Relaxed structures: Fd-3m LiGa(111) on Fddd TiSi2(111)

8 cells of LiGa(111) on 6 of TiSi2(111), with [1-21] along [2-1-1]; the film is strained by +3.1% and +0.2% in the plane and −0.1% along its normal. The learned potential PET-MAD placed the film on the substrate, for up to three pairs of terminations. DFT then relaxed up to 6 Å on each side of the interface, with the rest of the substrate held and the rest of the film rigid, and the same atoms of each slab alone.

The interface (64 Ga, 64 Li, 96 Si and 48 Ti atoms), relaxed in r2SCAN+rVV10:
272
Lattice="5.956 4.729 0 -10.6708 14.1871 0 0 0 43.2" pbc="T T F"
Si -1.162 3.969 7.262
Si 3.594 3.969 7.262
Si -4.719 8.698 7.262
Si 0.037 8.698 7.262
Si -8.276 13.427 7.262
Si -3.52 13.427 7.262
Si 0.135 2.034 7.84
Si -3.422 6.763 7.84
Si 1.334 6.763 7.84
Si -6.979 11.492 7.84
Si -2.223 11.492 7.84
Si -5.78 16.221 7.84
Ti 1.262 4.309 8.185
Ti -2.296 9.039 8.185
Ti 2.461 9.038 8.185
Ti -5.852 13.768 8.185
Ti -1.096 13.767 8.185
Ti -4.653 18.497 8.185
Ti -1.121 6.267 8.985
Ti 3.636 6.267 8.985
Ti -4.678 10.996 8.985
Ti 0.079 10.996 8.985
Ti -8.235 15.725 8.985
Ti -3.478 15.725 8.985
Si -1.075 3.755 9.597
Si 3.681 3.755 9.597
Si -4.632 8.484 9.597
Si 0.124 8.484 9.597
Si -8.189 13.213 9.597
Si -3.433 13.213 9.597
Si 0.089 0.939 10.327
Si -3.468 5.668 10.327
Si 1.288 5.668 10.327
Si -7.025 10.397 10.327
Si -2.269 10.397 10.327
Si -5.826 15.126 10.327
Si 1.218 3.168 10.599
Si -2.339 7.897 10.599
Si 2.418 7.897 10.599
Si -5.896 12.626 10.599
Si -1.139 12.626 10.599
Si -4.696 17.355 10.599
Si -1.183 5.143 11.573
Si 3.574 5.143 11.573
Si -4.74 9.873 11.573
Si 0.016 9.873 11.573
Si -8.297 14.602 11.573
Si -3.54 14.602 11.573
Ti -1.125 2.582 11.883
Ti -4.682 7.311 11.883
Ti 0.074 7.311 11.883
Ti -8.239 12.04 11.883
Ti -3.483 12.04 11.883
Ti -7.04 16.77 11.883
Ti 1.241 4.511 12.79
Ti -2.316 9.24 12.79
Ti 2.441 9.24 12.79
Ti -5.873 13.969 12.79
Ti -1.116 13.969 12.79
Ti -4.673 18.698 12.79
Si 1.262 1.989 13.114
Si -2.295 6.718 13.114
Si 2.461 6.718 13.114
Si -5.852 11.447 13.114
Si -1.096 11.447 13.114
Si -4.652 16.176 13.114
Si -1.116 3.903 14.043
Si 3.64 3.903 14.043
Si -4.673 8.632 14.043
Si 0.083 8.632 14.043
Si -8.23 13.361 14.043
Si -3.474 13.361 14.043
Si 0.021 6.131 14.324
Si 4.777 6.131 14.324
Si -3.536 10.86 14.324
Si 1.22 10.86 14.324
Si -7.093 15.589 14.324
Si -2.336 15.589 14.324
Si 1.2 3.315 15.253
Si -2.357 8.044 15.253
Si 2.399 8.044 15.253
Si -5.914 12.773 15.253
Si -1.158 12.773 15.253
Si -4.715 17.502 15.253
Ti -2.337 5.522 15.577
Ti 2.42 5.522 15.577
Ti -5.894 10.251 15.577
Ti -1.137 10.251 15.577
Ti -9.45 14.98 15.577
Ti -4.694 14.98 15.577
Ti -1.169 2.716 16.492
Ti -4.734 7.441 16.498
Ti 0.021 7.445 16.491
Ti -8.29 12.164 16.512
Ti -3.531 12.166 16.509
Ti -7.083 16.897 16.498
Si 0.069 4.909 16.802
Si 4.825 4.905 16.808
Si -3.5 9.625 16.807
Si 1.265 9.628 16.798
Si -7.052 14.346 16.792
Si -2.3 14.354 16.807
Si 1.241 2.153 17.79
Si -2.318 6.871 17.77
Si 2.452 6.887 17.753
Si -5.897 11.594 17.786
Si -1.134 11.596 17.773
Si -4.691 16.328 17.803
Si -2.369 4.335 18.05
Si -1.18 9.076 18.047
Si 2.381 4.327 18.054
Si -5.946 9.081 18.053
Si -9.504 13.801 18.059
Si -4.748 13.803 18.069
Si 0.008 6.251 18.827
Si 4.777 6.258 18.834
Si -3.565 10.973 18.835
Si 1.197 10.981 18.821
Si -7.12 15.703 18.759
Si -2.374 15.697 18.83
Ti -3.571 8.474 19.398
Ti 1.204 8.473 19.41
Ti -7.135 13.192 19.376
Ti -2.377 13.188 19.367
Ti 0.047 3.749 19.482
Ti -5.914 17.937 19.477
Ti 2.444 5.704 20.076
Ti -2.304 5.703 20.165
Ti -9.454 15.098 20.173
Ti -5.894 10.326 20.303
Ti -1.135 10.376 20.252
Ti -4.678 15.035 20.29
Si -1.229 7.926 20.426
Si -0.016 12.6 20.446
Si -2.451 3.262 20.498
Si -4.748 12.592 20.612
Si -9.515 12.656 20.806
Si 2.342 3.327 20.984
Si -7.051 15.475 21.069
Si -3.457 10.644 21.212
Si 1.322 10.727 21.207
Si -2.265 15.354 21.181
Si 0.188 6.137 21.266
Si 4.852 6.144 21.274
Li -6.926 12.725 22.249
Li -2.195 12.759 22.242
Li -4.235 8.438 22.428
Li 0.192 8.778 22.483
Li -1.483 4.632 22.624
Li -5.36 16.672 22.573
Li 1.012 1.787 22.728
Li 2.581 5.608 22.737
Ga -6.526 9.881 23.292
Ga -4.821 13.961 23.261
Ga -2.145 10.184 23.386
Ga -9.293 13.302 23.463
Ga 2.976 3.157 23.608
Ga -3.882 5.948 23.584
Ga -1.314 2.34 23.711
Ga 0.303 6.496 23.743
Ga -4.534 11.318 24.139
Ga -1.961 7.602 24.33
Ga -0.247 11.808 24.267
Ga -7.278 14.801 24.264
Ga -2.943 15.454 24.261
Ga 4.994 4.645 24.428
Ga 2.354 8.116 24.37
Ga 0.664 4.005 24.478
Li -6.898 12.266 25.061
Li -2.575 12.867 25.061
Li -4.256 8.734 25.17
Li 0.038 9.213 25.195
Li -5.306 16.308 25.227
Li 1.045 1.468 25.298
Li -1.677 5.073 25.273
Li 2.657 5.625 25.323
Li -6.623 9.724 26.063
Li -2.295 10.316 26.111
Li -4.937 13.786 26.051
Li 2.999 3.108 26.228
Li -3.992 6.156 26.207
Li -9.268 13.141 26.159
Li -1.303 2.512 26.278
Li 0.324 6.683 26.29
Ga -2.002 7.731 27.021
Ga 2.321 8.291 27.035
Ga -4.64 11.264 26.981
Ga -0.347 11.883 27.003
Ga -7.304 14.765 27.003
Ga -2.999 15.371 27.013
Ga 0.665 4.126 27.084
Ga 4.998 4.696 27.064
Ga 1.017 1.581 27.943
Ga -1.651 5.128 27.943
Ga 2.661 5.719 27.943
Ga -4.319 8.675 27.943
Ga -0.007 9.266 27.943
Ga -6.986 12.222 27.943
Ga -2.674 12.813 27.943
Ga -5.342 16.36 27.943
Li -1.31 2.57 28.825
Li 3.002 3.161 28.825
Li -3.978 6.117 28.825
Li 0.334 6.708 28.825
Li -6.646 9.664 28.825
Li -2.334 10.255 28.825
Li -9.313 13.211 28.825
Li -5.001 13.802 28.825
Li 0.676 4.149 29.709
Li 4.988 4.74 29.709
Li -1.992 7.696 29.709
Li 2.32 8.287 29.709
Li -4.66 11.243 29.709
Li -0.348 11.834 29.709
Li -7.327 14.789 29.709
Li -3.015 15.381 29.709
Ga 1.015 1.591 30.593
Ga -1.653 5.138 30.593
Ga 2.659 5.729 30.593
Ga -4.321 8.684 30.593
Ga -0.009 9.275 30.593
Ga -6.988 12.231 30.593
Ga -2.677 12.822 30.593
Ga -5.344 16.369 30.593
Ga -1.316 2.583 31.49
Ga 2.996 3.174 31.49
Ga -3.984 6.129 31.49
Ga 0.328 6.72 31.49
Ga -6.652 9.676 31.49
Ga -2.34 10.267 31.49
Ga -9.319 13.223 31.49
Ga -5.007 13.814 31.49
Li 0.661 4.184 32.345
Li 4.973 4.775 32.345
Li -2.007 7.73 32.345
Li 2.305 8.322 32.345
Li -4.675 11.277 32.345
Li -0.363 11.868 32.345
Li -7.342 14.824 32.345
Li -3.031 15.415 32.345
Li 0.998 1.656 33.297
Li -1.669 5.203 33.297
Li 2.643 5.794 33.297
Li -4.337 8.75 33.297
Li -0.025 9.341 33.297
Li -7.005 12.296 33.297
Li -2.693 12.888 33.297
Li -5.361 16.434 33.297
Ga -1.333 2.661 34.291
Ga 2.979 3.252 34.291
Ga -4.001 6.207 34.291
Ga 0.311 6.799 34.291
Ga -6.668 9.754 34.291
Ga -2.357 10.345 34.291
Ga -9.336 13.301 34.291
Ga -5.024 13.892 34.291
Ga 0.651 4.244 35
Ga 4.963 4.835 35
Ga -2.017 7.791 35
Ga 2.295 8.382 35
Ga -4.684 11.338 35
Ga -0.373 11.929 35
Ga -7.352 14.884 35
Ga -3.04 15.476 35
Li 0.987 1.708 36.014
Li -1.681 5.254 36.014
Li 2.631 5.845 36.014
Li -4.349 8.801 36.014
Li -0.037 9.392 36.014
Li -7.017 12.348 36.014
Li -2.705 12.939 36.014
Li -5.372 16.486 36.014

The strained slab of Fd-3m LiGa(111) alone (64 Ga and 64 Li atoms), relaxed in r2SCAN+rVV10:
128
Lattice="5.956 4.729 0 -10.6708 14.1871 0 0 0 26.88" pbc="T T F"
Li 1.044 1.483 6.564
Li -1.625 5.033 6.564
Li 2.687 5.623 6.565
Li -4.291 8.579 6.563
Li 0.02 9.171 6.564
Li -6.958 12.121 6.564
Li -2.648 12.715 6.564
Li -5.315 16.262 6.565
Ga -1.284 2.496 7.647
Ga 3.028 3.087 7.648
Ga -3.952 6.043 7.647
Ga 0.36 6.634 7.648
Ga -6.619 9.588 7.647
Ga -2.308 10.18 7.646
Ga -9.286 13.136 7.648
Ga -4.975 13.727 7.647
Ga 0.694 4.07 8.369
Ga 5.007 4.661 8.368
Ga -1.974 7.617 8.37
Ga 2.339 8.207 8.369
Ga -4.641 11.163 8.371
Ga -0.33 11.753 8.37
Ga -7.309 14.711 8.369
Ga -2.997 15.301 8.37
Li 1.03 1.527 9.346
Li -1.638 5.073 9.345
Li 2.676 5.663 9.345
Li -4.307 8.619 9.345
Li 0.007 9.208 9.345
Li -6.974 12.169 9.346
Li -2.661 12.759 9.346
Li -5.33 16.307 9.346
Li -1.308 2.546 10.334
Li 3.002 3.136 10.335
Li -3.975 6.092 10.334
Li 0.338 6.682 10.335
Li -6.64 9.64 10.334
Li -2.331 10.229 10.333
Li -9.311 13.186 10.335
Li -4.998 13.778 10.334
Ga 0.681 4.155 11.181
Ga 4.993 4.746 11.18
Ga -1.986 7.702 11.181
Ga 2.325 8.293 11.18
Ga -4.654 11.249 11.181
Ga -0.343 11.84 11.181
Ga -7.322 14.796 11.18
Ga -3.01 15.387 11.18
Ga 1.016 1.591 12.118
Ga -1.651 5.138 12.118
Ga 2.661 5.729 12.118
Ga -4.319 8.684 12.118
Ga -0.007 9.275 12.118
Ga -6.987 12.231 12.118
Ga -2.675 12.822 12.118
Ga -5.343 16.369 12.118
Li -1.31 2.58 13.001
Li 3.001 3.171 13.001
Li -3.978 6.126 13.001
Li 0.334 6.718 13.001
Li -6.646 9.673 13.001
Li -2.334 10.264 13.001
Li -9.314 13.22 13.001
Li -5.002 13.811 13.001
Li 0.675 4.159 13.885
Li 4.987 4.75 13.885
Li -1.992 7.705 13.885
Li 2.32 8.296 13.885
Li -4.66 11.252 13.885
Li -0.348 11.843 13.885
Li -7.328 14.799 13.885
Li -3.016 15.39 13.885
Ga 1.014 1.6 14.768
Ga -1.653 5.147 14.768
Ga 2.659 5.738 14.768
Ga -4.321 8.694 14.768
Ga -0.009 9.285 14.768
Ga -6.989 12.24 14.768
Ga -2.677 12.832 14.768
Ga -5.345 16.378 14.768
Ga -1.317 2.592 15.665
Ga 2.995 3.183 15.665
Ga -3.984 6.139 15.665
Ga 0.328 6.73 15.665
Ga -6.652 9.685 15.665
Ga -2.34 10.277 15.665
Ga -9.32 13.232 15.665
Ga -5.008 13.823 15.665
Li 0.66 4.193 16.52
Li 4.972 4.784 16.52
Li -2.007 7.74 16.52
Li 2.305 8.331 16.52
Li -4.675 11.287 16.52
Li -0.363 11.878 16.52
Li -7.343 14.833 16.52
Li -3.031 15.425 16.52
Li 0.998 1.666 17.472
Li -1.67 5.212 17.472
Li 2.642 5.803 17.472
Li -4.337 8.759 17.472
Li -0.026 9.35 17.472
Li -7.005 12.306 17.472
Li -2.693 12.897 17.472
Li -5.361 16.444 17.472
Ga -1.333 2.67 18.467
Ga 2.978 3.261 18.467
Ga -4.001 6.217 18.467
Ga 0.311 6.808 18.467
Ga -6.669 9.764 18.467
Ga -2.357 10.355 18.467
Ga -9.337 13.31 18.467
Ga -5.025 13.902 18.467
Ga 0.651 4.253 19.175
Ga 4.963 4.845 19.175
Ga -2.017 7.8 19.175
Ga 2.295 8.391 19.175
Ga -4.685 11.347 19.175
Ga -0.373 11.938 19.175
Ga -7.353 14.894 19.175
Ga -3.041 15.485 19.175
Li 0.986 1.717 20.189
Li -1.682 5.264 20.189
Li 2.63 5.855 20.189
Li -4.349 8.81 20.189
Li -0.037 9.402 20.189
Li -7.017 12.357 20.189
Li -2.705 12.948 20.189
Li -5.373 16.495 20.189
